Relaxed structures from a DFT study of Te on As's site at the As core of the 30° Shockley partial in GaAs (F-43m)

They can include metastable forms and reference structures, such as a clean host or a free molecule. Learned potentials proposed many of the starting structures, and made any amorphous part.

The host after the guest has left (288 As and 288 Ga atoms), relaxed in r2SCAN:
576
Lattice="21.4436 -19.6645 0.9696 20.3312 19.6645 -0.8532 0 0 16.0337" pbc="T T T"
As 12.492 9.4 -0.361
Ga 28.726 10.245 -0.283
As 17.185 6.123 -0.188
As 24.151 6.126 -0.154
Ga 19.505 6.935 -0.154
Ga 26.457 6.946 -0.205
As 19.485 9.392 -0.166
As 26.428 9.398 -0.209
Ga 14.824 10.208 -0.235
Ga 21.802 10.209 -0.159
As 14.852 12.671 -0.206
Ga 17.238 3.666 -0.121
Ga 24.218 3.673 -0.1
As 21.811 12.667 -0.122
Ga 17.182 13.482 -0.134
Ga 24.125 13.491 -0.148
As 24.166 15.948 -0.065
As 17.246 15.94 -0.045
Ga 19.574 16.773 -0.021
As 12.829 -0.436 0.13
Ga 15.114 0.383 0.068
Ga 26.861 -2.86 0.236
Ga 12.942 -2.882 0.292
As 29.296 -6.936 0.402
As 31.643 -3.586 0.396
Ga 10.71 -6.196 0.5
Ga 31.625 -6.069 0.495
As 10.676 -3.771 0.516
As 8.392 -6.985 0.603
Ga 6.146 -2.878 0.731
Ga 33.999 -2.81 0.861
As 6.263 -0.412 0.887
Ga 3.993 0.421 0.989
As 41.197 -0.426 1.102
Ga 38.916 0.414 1.167
As 4.228 2.879 1.215
As 34.165 -0.368 1.288
Ga 6.586 3.684 1.28
As 6.64 6.145 1.376
Ga 34.489 3.749 1.509
As 34.527 6.189 1.54
Ga 8.987 6.925 1.551
Ga 11.328 10.25 1.615
As 11.373 2.763 1.678
As 32.19 2.994 1.679
As 13.671 6.099 1.718
Ga 29.907 6.998 1.673
As 29.892 9.434 1.692
Ga 13.707 3.627 1.791
As 27.619 6.135 1.791
Ga 15.999 6.925 1.801
As 15.992 9.388 1.781
As 22.958 9.389 1.841
Ga 18.316 10.204 1.835
Ga 25.267 10.203 1.805
As 25.26 12.652 1.841
As 18.435 2.853 1.9
As 25.38 2.855 1.91
Ga 20.743 3.669 1.914
Ga 27.678 3.679 1.852
As 20.677 6.122 1.857
Ga 22.988 6.936 1.85
As 18.334 12.664 1.872
Ga 20.654 13.484 1.89
As 23.219 -0.421 2.045
As 30.043 -0.408 1.955
Ga 18.606 0.403 2.036
Ga 25.519 0.401 2.009
As 20.704 15.942 1.976
Ga 23.019 16.779 1.955
As 16.33 -0.428 2.057
Ga 11.612 0.332 2.146
As 18.726 -16.788 2.214
Ga 21.04 -15.957 2.179
As 21.045 -3.687 2.185
Ga 16.416 -2.88 2.197
Ga 23.357 -2.874 2.189
As 21.108 -13.502 2.258
Ga 16.5 -12.67 2.315
Ga 23.431 -12.684 2.267
As 16.505 -10.221 2.336
As 23.453 -10.227 2.294
Ga 18.814 -9.407 2.292
Ga 25.78 -9.417 2.34
As 18.792 -6.955 2.271
As 25.77 -6.958 2.309
Ga 14.17 -6.168 2.336
Ga 21.104 -6.141 2.257
As 14.129 -3.721 2.269
As 28.053 -3.679 2.284
Ga 30.373 -2.822 2.322
Ga 11.889 -9.471 2.44
As 11.888 -7.045 2.447
Ga 28.096 -6.137 2.379
Ga 32.17 0.654 2.383
As 30.45 -10.26 2.483
As 32.792 -6.936 2.535
Ga 7.234 -6.199 2.628
Ga 9.55 -3.022 2.585
As 7.233 -3.762 2.707
Ga 35.132 -6.154 2.756
As 35.188 -3.694 2.846
Ga 37.542 -2.893 2.937
As 2.806 -0.419 2.96
Ga 0.531 0.421 3.025
Ga 7.341 0.406 2.952
As 9.525 -0.632 3.21
As 37.783 -0.439 3.156
Ga 35.501 0.366 3.259
As 7.756 2.834 3.292
As 35.614 2.854 3.467
Ga 10.153 3.576 3.611
As 10.154 6.066 3.591
Ga 33.381 6.993 3.566
As 12.49 9.399 3.645
Ga 31.085 3.85 3.694
As 31.05 6.263 3.683
Ga 12.484 6.921 3.693
Ga 28.733 10.216 3.721
As 14.942 2.84 3.831
As 28.84 2.862 3.845
As 17.19 6.125 3.82
Ga 26.46 6.945 3.802
As 19.485 9.391 3.841
As 26.427 9.393 3.798
Ga 14.821 10.213 3.773
Ga 21.801 10.207 3.849
As 14.843 12.678 3.805
As 21.913 2.851 3.931
Ga 17.252 3.67 3.883
Ga 24.215 3.668 3.909
As 24.154 6.123 3.853
Ga 19.508 6.936 3.854
As 21.806 12.662 3.885
Ga 17.175 13.484 3.879
Ga 24.118 13.481 3.859
As 24.147 15.935 3.936
Ga 15.195 0.396 4.044
Ga 22.056 0.398 4.04
Ga 28.914 0.381 3.98
As 17.231 15.943 3.976
Ga 19.559 16.775 3.994
As 12.947 -0.465 4.092
As 19.762 -0.418 4.059
As 26.628 -0.422 4.056
As 22.18 -16.783 4.179
Ga 17.575 -15.963 4.234
Ga 24.514 -15.954 4.19
As 17.579 -3.692 4.21
As 24.532 -3.692 4.219
Ga 19.879 -2.871 4.18
As 17.641 -13.505 4.306
As 24.587 -13.498 4.274
Ga 19.952 -12.685 4.27
Ga 26.926 -12.697 4.345
As 19.968 -10.228 4.296
Ga 22.286 -9.413 4.294
As 15.33 -6.966 4.337
As 22.269 -6.957 4.272
Ga 17.633 -6.144 4.278
Ga 24.59 -6.147 4.298
Ga 12.985 -2.921 4.28
Ga 26.85 -2.868 4.254
As 13.048 -10.238 4.441
As 26.954 -10.23 4.359
Ga 15.35 -9.413 4.352
As 29.299 -6.936 4.409
As 31.658 -3.586 4.401
Ga 29.288 -9.413 4.462
Ga 10.737 -6.307 4.474
Ga 31.629 -6.071 4.501
As 10.754 -3.903 4.478
As 8.396 -7.012 4.605
Ga 6.117 -2.888 4.733
Ga 34.036 -2.849 4.856
As 6.16 -0.424 4.912
Ga 32.249 0.65 4.868
Ga 3.92 0.435 4.991
As 41.152 -0.423 5.137
Ga 38.863 0.413 5.213
As 4.224 2.881 5.222
As 34.372 -0.434 5.285
Ga 6.6 3.659 5.298
As 6.643 6.126 5.389
Ga 34.509 3.753 5.489
As 32.225 2.975 5.645
As 34.535 6.191 5.551
Ga 8.988 6.917 5.562
Ga 11.326 10.248 5.623
As 11.425 2.792 5.681
As 13.685 6.121 5.723
Ga 29.903 7.007 5.716
As 29.892 9.441 5.719
As 9.576 -0.637 5.781
Ga 13.738 3.659 5.796
Ga 27.669 3.685 5.832
As 27.616 6.14 5.801
Ga 16.01 6.938 5.808
As 15.997 9.396 5.787
As 22.961 9.392 5.849
Ga 18.321 10.206 5.843
Ga 25.272 10.208 5.813
As 25.268 12.658 5.845
As 18.436 2.855 5.911
As 25.374 2.856 5.92
Ga 20.744 3.67 5.925
As 20.68 6.124 5.865
Ga 22.991 6.938 5.857
As 18.338 12.663 5.879
Ga 20.656 13.483 5.897
As 30.238 -0.353 5.951
Ga 25.483 0.401 6.047
As 20.705 15.939 5.981
Ga 23.019 16.775 5.959
As 16.32 -0.422 6.079
As 23.194 -0.423 6.073
Ga 11.773 0.367 6.051
Ga 18.602 0.405 6.054
As 18.712 -16.788 6.228
Ga 21.03 -15.957 6.193
As 21.041 -3.688 6.202
Ga 16.419 -2.875 6.209
Ga 23.352 -2.875 6.204
As 21.104 -13.501 6.269
Ga 16.505 -12.666 6.324
Ga 23.427 -12.682 6.279
As 23.454 -10.224 6.304
Ga 18.814 -9.406 6.306
Ga 25.782 -9.412 6.349
As 18.791 -6.954 6.288
As 25.778 -6.95 6.317
Ga 14.169 -6.164 6.348
Ga 21.102 -6.141 6.27
As 14.134 -3.716 6.289
As 28.075 -3.66 6.29
Ga 30.401 -2.787 6.321
As 16.506 -10.218 6.351
Ga 28.106 -6.124 6.386
Ga 9.581 -3.019 6.429
As 30.449 -10.266 6.49
Ga 11.889 -9.464 6.47
As 11.886 -7.037 6.478
As 32.788 -6.938 6.545
Ga 7.242 -6.183 6.625
As 7.255 -3.743 6.691
Ga 35.127 -6.154 6.776
As 35.172 -3.693 6.882
Ga 7.505 0.359 6.864
Ga 37.521 -2.881 6.959
As 2.799 -0.426 6.972
Ga 0.534 0.423 7.037
As 37.699 -0.42 7.211
Ga 35.403 0.443 7.346
As 7.811 2.798 7.293
As 35.596 2.902 7.489
Ga 10.187 3.573 7.624
As 10.165 6.065 7.595
Ga 33.377 6.985 7.581
Ga 31.084 3.731 7.682
As 31.07 6.182 7.685
Ga 12.49 6.926 7.701
As 12.494 9.403 7.653
Ga 28.729 10.25 7.729
As 14.937 2.852 7.841
As 28.812 2.885 7.844
As 17.191 6.129 7.828
Ga 26.458 6.948 7.812
As 26.431 9.401 7.807
Ga 14.826 10.21 7.781
As 14.852 12.673 7.811
Ga 28.997 0.44 7.916
As 21.913 2.853 7.943
Ga 17.25 3.673 7.893
Ga 24.217 3.674 7.919
As 24.152 6.128 7.864
Ga 19.51 6.939 7.863
As 19.488 9.395 7.85
Ga 21.804 10.211 7.857
As 21.813 12.667 7.892
Ga 17.182 13.483 7.885
Ga 24.126 13.491 7.862
As 24.168 15.946 7.936
As 26.697 -0.41 8.035
Ga 15.124 0.402 8.047
As 17.245 15.94 7.975
Ga 19.573 16.772 8.002
As 12.85 -0.433 8.117
As 19.74 -0.417 8.084
Ga 22.034 0.4 8.063
As 22.183 -16.782 8.185
Ga 24.518 -15.955 8.198
As 17.567 -3.687 8.228
As 24.541 -3.685 8.227
Ga 19.869 -2.87 8.195
Ga 17.575 -15.958 8.251
As 17.639 -13.501 8.318
As 24.588 -13.499 8.283
Ga 19.952 -12.683 8.282
As 19.971 -10.226 8.307
Ga 22.288 -9.411 8.305
As 22.274 -6.954 8.282
Ga 17.623 -6.14 8.292
Ga 24.595 -6.142 8.305
Ga 12.952 -2.887 8.271
Ga 26.861 -2.859 8.255
Ga 26.929 -12.701 8.351
As 26.955 -10.234 8.365
Ga 15.343 -9.411 8.366
As 15.319 -6.961 8.356
As 29.296 -6.938 8.418
As 31.643 -3.588 8.413
As 13.04 -10.238 8.466
Ga 29.288 -9.414 8.467
Ga 10.714 -6.191 8.465
Ga 31.624 -6.071 8.512
As 10.689 -3.761 8.46
As 8.397 -6.979 8.61
Ga 6.145 -2.871 8.73
Ga 33.998 -2.811 8.88
As 6.273 -0.412 8.874
Ga 3.994 0.416 8.965
As 41.186 -0.428 9.145
Ga 38.907 0.413 9.199
As 4.24 2.87 9.22
As 34.163 -0.37 9.308
Ga 6.617 3.639 9.291
As 6.652 6.115 9.386
Ga 34.489 3.749 9.533
As 34.529 6.19 9.57
Ga 8.992 6.92 9.563
Ga 11.329 10.249 9.631
As 9.437 -0.57 9.717
As 11.415 2.796 9.702
As 32.19 2.995 9.699
As 13.685 6.124 9.733
Ga 29.908 7.011 9.692
As 29.89 9.451 9.712
Ga 13.725 3.66 9.809
As 27.621 6.143 9.809
Ga 16.01 6.939 9.817
As 15.999 9.399 9.798
Ga 25.271 10.213 9.82
As 18.427 2.856 9.921
As 25.381 2.859 9.928
Ga 20.738 3.669 9.933
Ga 27.678 3.685 9.87
As 20.677 6.124 9.875
Ga 22.989 6.939 9.868
As 22.962 9.393 9.858
Ga 18.323 10.211 9.852
As 18.342 12.67 9.89
As 25.268 12.664 9.852
Ga 20.663 13.489 9.906
As 30.044 -0.409 9.972
Ga 25.518 0.405 10.029
As 20.721 15.947 9.993
Ga 23.043 16.782 9.966
As 16.256 -0.413 10.093
As 23.218 -0.419 10.069
Ga 11.609 0.352 10.09
Ga 18.554 0.404 10.066
As 18.724 -16.789 10.234
Ga 21.038 -15.958 10.2
As 21.043 -3.686 10.209
Ga 16.388 -2.865 10.22
Ga 23.355 -2.872 10.21
As 21.109 -13.503 10.277
Ga 16.5 -12.667 10.337
Ga 23.431 -12.685 10.288
As 23.454 -10.228 10.312
Ga 18.814 -9.405 10.314
As 18.791 -6.952 10.295
As 25.771 -6.958 10.325
Ga 21.103 -6.14 10.278
As 14.093 -3.687 10.297
As 28.054 -3.68 10.301
Ga 30.373 -2.822 10.339
As 16.504 -10.217 10.361
Ga 25.781 -9.417 10.355
Ga 14.147 -6.137 10.357
Ga 28.097 -6.138 10.396
Ga 32.169 0.655 10.401
As 30.451 -10.263 10.496
Ga 11.869 -9.403 10.473
As 11.844 -6.957 10.485
Ga 9.531 -2.855 10.463
As 32.793 -6.937 10.551
Ga 7.241 -6.175 10.635
As 7.258 -3.74 10.698
Ga 35.133 -6.154 10.774
As 35.189 -3.695 10.865
Ga 7.579 0.381 10.918
Ga 37.543 -2.895 10.958
As 2.861 -0.418 10.975
Ga 0.569 0.417 11.05
As 37.78 -0.442 11.185
Ga 35.499 0.362 11.281
As 7.793 2.829 11.318
As 35.617 2.85 11.485
Ga 10.165 3.599 11.623
As 10.163 6.083 11.604
Ga 33.373 7.018 11.583
Ga 31.085 3.856 11.711
As 31.049 6.272 11.7
Ga 12.491 6.931 11.711
As 12.495 9.407 11.663
Ga 28.735 10.244 11.738
As 17.186 6.125 11.838
Ga 26.462 6.957 11.818
As 26.431 9.408 11.815
Ga 14.825 10.218 11.791
As 14.849 12.683 11.822
As 14.922 2.851 11.854
As 21.91 2.853 11.949
As 28.842 2.866 11.861
Ga 17.24 3.668 11.905
Ga 24.214 3.672 11.926
As 24.156 6.128 11.871
Ga 19.506 6.937 11.872
As 19.488 9.394 11.858
Ga 21.805 10.212 11.866
As 21.818 12.669 11.901
Ga 17.181 13.487 11.897
Ga 24.132 13.493 11.873
Ga 28.916 0.383 11.996
As 17.243 15.945 11.994
As 24.179 15.95 11.951
Ga 19.575 16.776 12.012
As 12.759 -0.428 12.147
As 19.739 -0.416 12.075
As 26.632 -0.421 12.072
Ga 15.057 0.401 12.08
Ga 22.04 0.4 12.057
As 22.193 -16.785 12.192
Ga 24.53 -15.963 12.199
As 17.559 -3.683 12.228
As 24.536 -3.692 12.235
Ga 19.863 -2.868 12.197
Ga 17.577 -15.965 12.254
As 17.644 -13.507 12.323
As 24.595 -13.504 12.288
Ga 19.955 -12.686 12.288
Ga 26.933 -12.701 12.347
As 19.972 -10.229 12.313
Ga 22.289 -9.414 12.312
As 22.272 -6.958 12.289
Ga 17.62 -6.135 12.294
Ga 24.592 -6.147 12.313
Ga 12.918 -2.872 12.3
Ga 26.853 -2.867 12.27
As 26.957 -10.233 12.368
Ga 15.342 -9.396 12.369
As 15.314 -6.948 12.354
As 29.3 -6.938 12.425
As 31.658 -3.586 12.417
As 13.035 -10.205 12.458
Ga 29.29 -9.414 12.475
Ga 10.677 -6.114 12.499
Ga 31.63 -6.071 12.518
As 10.624 -3.661 12.504
As 8.388 -6.977 12.624
Ga 6.165 -2.887 12.741
Ga 34.036 -2.85 12.874
As 6.352 -0.429 12.888
Ga 32.248 0.652 12.885
Ga 4.063 0.418 12.979
As 41.176 -0.423 13.154
Ga 38.881 0.412 13.23
As 4.247 2.876 13.23
As 34.367 -0.436 13.305
Ga 6.603 3.683 13.298
As 6.647 6.144 13.395
Ga 34.509 3.754 13.5
As 34.536 6.193 13.556
Ga 8.992 6.927 13.576
Ga 11.329 10.251 13.641
As 11.384 2.794 13.701
As 32.226 2.977 13.66
As 13.676 6.114 13.745
Ga 29.904 7.018 13.731
As 29.888 9.455 13.734
Ga 13.707 3.647 13.821
Ga 27.671 3.689 13.847
As 27.617 6.146 13.816
Ga 16.002 6.933 13.826
As 15.996 9.394 13.805
Ga 25.272 10.213 13.832
As 18.426 2.854 13.929
As 25.376 2.858 13.935
Ga 20.738 3.667 13.942
As 20.676 6.122 13.883
Ga 22.989 6.938 13.874
As 22.961 9.393 13.866
Ga 18.321 10.206 13.859
As 18.344 12.665 13.896
As 25.269 12.665 13.867
Ga 20.664 13.487 13.913
As 30.239 -0.352 13.968
As 20.725 15.945 13.998
Ga 23.046 16.782 13.977
As 16.262 -0.417 14.089
As 23.197 -0.424 14.079
Ga 11.526 0.353 14.132
Ga 18.562 0.402 14.061
Ga 25.485 0.403 14.058
As 18.722 -16.789 14.244
Ga 21.041 -15.961 14.207
As 21.041 -3.688 14.211
Ga 16.385 -2.868 14.223
Ga 23.351 -2.875 14.216
As 21.11 -13.504 14.284
Ga 16.506 -12.664 14.336
Ga 23.434 -12.686 14.293
As 23.458 -10.227 14.318
Ga 18.815 -9.405 14.318
As 18.791 -6.953 14.296
As 25.78 -6.952 14.332
Ga 21.102 -6.141 14.283
As 14.088 -3.691 14.304
As 28.077 -3.661 14.306
Ga 30.402 -2.786 14.337
As 16.507 -10.216 14.359
Ga 25.785 -9.414 14.361
Ga 14.147 -6.139 14.364
Ga 28.108 -6.125 14.401
As 30.452 -10.259 14.508
Ga 11.868 -9.402 14.473
As 11.842 -6.956 14.48
As 32.79 -6.935 14.563
Ga 9.534 -2.851 14.591
Ga 7.242 -6.172 14.653
As 7.257 -3.734 14.731
Ga 35.129 -6.152 14.793
As 35.175 -3.692 14.898
Ga 7.482 0.403 14.942
Ga 37.525 -2.881 14.973
As 2.881 -0.417 14.97
Ga 0.593 0.418 15.037
As 37.701 -0.42 15.221
As 9.63 -0.552 15.301
As 7.752 2.847 15.318
Ga 35.406 0.445 15.358
As 35.598 2.903 15.5
Ga 10.136 3.579 15.629
As 10.155 6.07 15.618
Ga 33.377 6.983 15.579
Ga 31.084 3.73 15.697
As 31.069 6.181 15.696
Ga 12.483 6.922 15.722
Ga 28.997 0.44 15.931
As 14.925 2.835 15.86
As 28.812 2.885 15.859
As 26.697 -0.41 16.049
As 21.914 2.852 15.957
As 19.746 -0.42 16.074
Ga 22.039 0.398 16.066
As 22.195 -16.785 16.2
Ga 24.528 -15.961 16.209
As 17.566 -3.691 16.226
As 24.542 -3.687 16.24
Ga 19.868 -2.873 16.202
Ga 17.578 -15.958 16.264
As 17.641 -13.501 16.33
As 24.593 -13.503 16.297
Ga 19.954 -12.683 16.294
As 19.972 -10.226 16.319
Ga 22.29 -9.412 16.318
As 22.275 -6.955 16.294
Ga 17.624 -6.143 16.298
Ga 24.596 -6.144 16.319
Ga 26.928 -12.692 16.361
As 13.039 -10.239 16.446
As 26.954 -10.227 16.38
Ga 15.344 -9.414 16.372
As 15.32 -6.966 16.352
Ga 29.288 -9.411 16.485
